Relaxed structures: Fm-3m SrSe(100) on Pnma BaCeO3(010)

2 cells of SrSe(100) on 1 of BaCeO3(010), with [010] along [100]; the film is strained by −0.3% and −0.7% in the plane and +0.4% along its normal. The learned potential PET-MAD placed the film on the substrate, for up to three pairs of terminations. DFT then relaxed up to 6 Å on each side of the interface, with the rest of the substrate held and the rest of the film rigid, and the same atoms of each slab alone.

The interface (10 Ba, 10 Ce, 30 O, 12 Se and 12 Sr atoms), relaxed in r2SCAN+rVV10:
74
Lattice="6.2092 0 0 0 6.2326 0 0 0 51.2" pbc="T T F"
Ba 5.971 3.268 6.606
O 3.321 3.578 6.565
O 0.221 5.765 6.565
Ba 2.868 6.078 6.608
O 4.304 1.198 8.318
O 1.199 1.917 8.319
Ce 6.197 0.03 8.662
Ce 3.092 3.086 8.661
O 5.048 4.304 8.924
O 1.945 5.045 8.926
O 6.076 0.482 10.884
O 2.976 2.635 10.885
Ba 0.153 3.139 10.916
Ba 3.259 6.213 10.918
O 4.842 4.493 12.721
O 1.737 4.856 12.721
Ce 0 0 13.095
Ce 3.105 3.116 13.095
O 4.472 1.377 13.468
O 1.368 1.74 13.468
Ba 2.965 0.041 15.286
Ba 6.07 3.075 15.286
O 3.206 3.612 15.286
O 0.101 5.737 15.286
O 4.472 1.377 17.104
O 1.368 1.74 17.104
Ce 0 0 17.477
Ce 3.105 3.116 17.477
O 4.842 4.493 17.85
O 1.737 4.856 17.85
O 6.108 0.496 19.668
O 3.003 2.62 19.668
Ba 0.14 3.158 19.668
Ba 3.244 6.191 19.668
O 4.842 4.493 21.486
O 1.737 4.856 21.486
Ce 0.004 0 21.859
Ce 3.109 3.116 21.859
O 4.494 1.394 22.236
O 1.39 1.722 22.236
Ba 2.959 0.065 24.095
Ba 6.064 3.051 24.096
O 3.212 3.602 24.072
O 0.108 5.747 24.071
O 4.487 1.354 25.906
O 1.383 1.761 25.906
Ce 3.109 3.16 26.22
Ce 0.004 6.189 26.22
O 5.053 4.291 26.53
O 1.948 5.057 26.53
Sr 6.055 3.24 28.738
Sr 2.951 6.109 28.737
Se 6.067 0.131 29.111
Se 2.962 2.986 29.111
Se 6.057 3.143 32.039
Se 2.952 6.205 32.039
Sr 6.057 0.019 32.135
Sr 2.953 3.096 32.135
Se 2.951 3.115 35.214
Sr 6.056 3.115 35.214
Sr 2.951 6.232 35.214
Se 6.056 6.232 35.214
Sr 2.951 3.115 38.352
Se 6.056 3.115 38.352
Se 2.951 6.232 38.352
Sr 6.056 6.232 38.352
Sr 2.956 0.004 41.491
Se 6.058 0.003 41.466
Se 2.953 3.119 41.466
Sr 6.061 3.12 41.491
Sr 6.057 0.004 44.532
Sr 2.953 3.12 44.532
Se 2.953 0.004 44.615
Se 6.057 3.121 44.615

The strained slab of Fm-3m SrSe(100) alone (12 Se and 12 Sr atoms), relaxed in r2SCAN+rVV10:
24
Lattice="6.2092 0 0 0 6.2326 0 0 0 28.8" pbc="T T F"
Se 6.052 0.001 6.569
Se 2.948 3.118 6.569
Sr 2.948 0 6.651
Sr 6.053 3.116 6.651
Se 2.947 -0.001 9.717
Sr 2.947 3.115 9.691
Se 6.051 3.116 9.717
Sr 6.052 6.231 9.691
Se 2.946 3.113 12.83
Sr 6.051 3.113 12.83
Sr 2.946 6.229 12.83
Se 6.051 6.229 12.83
Sr 2.946 3.113 15.968
Se 6.051 3.113 15.968
Se 2.946 6.229 15.968
Sr 6.051 6.229 15.968
Sr 2.951 0.001 19.108
Se 6.053 0 19.082
Se 2.948 3.116 19.082
Sr 6.056 3.117 19.108
Sr 6.053 0.001 22.148
Sr 2.948 3.117 22.148
Se 2.948 0.002 22.231
Se 6.052 3.118 22.231

The interface (10 Ba, 10 Ce, 30 O, 12 Se and 12 Sr atoms), relaxed in r2SCAN+rVV10:
74
Lattice="6.2092 0 0 0 6.2326 0 0 0 51.2" pbc="T T F"
Ce 3.08 3.145 6.575
O 1.5 4.64 6.565
O 4.603 4.708 6.558
Ce 6.184 6.206 6.577
O 1.541 1.547 6.932
O 4.648 1.566 6.931
Ba 3.062 0.01 8.626
Ba 6.165 3.111 8.624
O 3.13 3.499 8.723
O 0.017 5.848 8.723
O 4.423 1.337 10.603
O 1.32 1.777 10.6
Ce 0 0 10.918
Ce 3.105 3.116 10.918
O 4.842 4.493 11.291
O 1.737 4.856 11.291
O 6.108 0.496 13.109
O 3.003 2.62 13.109
Ba 0.14 3.158 13.109
Ba 3.244 6.191 13.109
O 4.842 4.493 14.927
O 1.737 4.856 14.927
Ce 0 0 15.3
Ce 3.105 3.116 15.3
O 4.472 1.377 15.673
O 1.368 1.74 15.673
Ba 2.965 0.041 17.491
Ba 6.07 3.075 17.491
O 3.206 3.612 17.491
O 0.101 5.737 17.491
O 4.472 1.377 19.309
O 1.368 1.74 19.309
Ce 0 0 19.682
Ce 3.105 3.116 19.682
O 4.842 4.493 20.055
O 1.737 4.856 20.055
O 6.109 0.472 21.871
O 3.002 2.642 21.871
Ba 0.141 3.151 21.863
Ba 3.246 6.196 21.864
O 4.832 4.503 23.774
O 1.728 4.843 23.776
Ce 6.207 0.024 24.093
Ce 3.102 3.09 24.093
O 4.45 1.353 24.333
O 1.347 1.76 24.337
Ba 6.083 3.231 25.995
Ba 2.983 6.114 25.995
O 3.224 3.451 26.298
O 0.111 5.894 26.298
Sr 3.131 3.159 28.883
Sr 0.026 6.185 28.883
Se 3.138 0.048 29.087
Se 0.035 3.064 29.087
Se 3.132 3.126 32.105
Se 0.027 6.218 32.105
Sr 3.132 0.007 32.16
Sr 0.027 3.104 32.16
Se 0.024 3.114 35.259
Sr 3.129 3.114 35.259
Sr 0.024 6.231 35.259
Se 3.129 6.231 35.259
Sr 0.024 3.114 38.397
Se 3.129 3.114 38.397
Se 0.024 6.231 38.397
Sr 3.129 6.231 38.397
Sr 0.029 0.003 41.536
Se 3.131 0.002 41.511
Se 0.026 3.118 41.511
Sr 3.134 3.119 41.536
Sr 3.13 0.003 44.577
Sr 0.026 3.119 44.577
Se 0.026 0.003 44.66
Se 3.13 3.12 44.66
